Relaxed crystal structures

LiNiAsO4 (Imma), relaxed in HSE06:
{"group": "Imma", "cell": {"a": 5.679, "b": 5.876, "c": 8.085}, "sites": [["Li", "4c", 0.25, 0.25, 0.25], ["Ni", "4a", 0, 0, 0], ["As", "4e", 0, 0.25, 0.6305], ["O", "8h", 0, 0.0115, 0.7463], ["O", "8i", 0.2433, 0.25, 0.5051]]}

LiNiMnO4 (Imma), relaxed in HSE06:
{"group": "Imma", "cell": {"a": 5.589, "b": 5.634, "c": 8.395}, "sites": [["Li", "4e", 0, 0.25, 0.6351], ["Ni", "4c", 0.25, 0.25, 0.25], ["Mn", "4a", 0, 0, 0], ["O", "8h", 0, 0.0301, 0.2264], ["O", "8i", 0.2231, 0.25, -0.0004]]}

LiNiSbO4 (Imma), relaxed in HSE06:
{"group": "Imma", "cell": {"a": 5.977, "b": 6.121, "c": 8.54}, "sites": [["Li", "4e", 0, 0.25, 0.6433], ["Ni", "4c", 0.25, 0.25, 0.25], ["Sb", "4a", 0, 0, 0], ["O", "8h", 0, 0.0197, 0.2258], ["O", "8i", 0.2242, 0.25, 0.0021]]}

LiMgSbO4 (Imma), relaxed in HSE06:
{"group": "Imma", "cell": {"a": 6.023, "b": 6.117, "c": 8.605}, "sites": [["Li", "4e", 0, 0.25, 0.6486], ["Mg", "4c", 0.25, 0.25, 0.25], ["Sb", "4a", 0, 0, 0], ["O", "8h", 0, 0.0198, 0.2237], ["O", "8i", 0.2231, 0.25, 0.0021]]}

LiNiSnO4 (Imma), relaxed in HSE06:
{"group": "Imma", "cell": {"a": 5.678, "b": 6.149, "c": 8.75}, "sites": [["Li", "4e", 0, 0.25, 0.6275], ["Ni", "4c", 0.25, 0.25, 0.25], ["Sn", "4a", 0, 0, 0], ["O", "8h", 0, 0.045, 0.2376], ["O", "8i", 0.2369, 0.25, 0.004]]}

LiNiVO4 (Imma), relaxed in HSE06:
{"group": "Imma", "cell": {"a": 5.746, "b": 5.882, "c": 8.118}, "sites": [["Li", "4c", 0.25, 0.25, 0.25], ["Ni", "4a", 0, 0, 0], ["V", "4e", 0, 0.25, 0.6252], ["O", "8h", 0, 0.0175, 0.7457], ["O", "8i", 0.2505, 0.25, 0.9975]]}
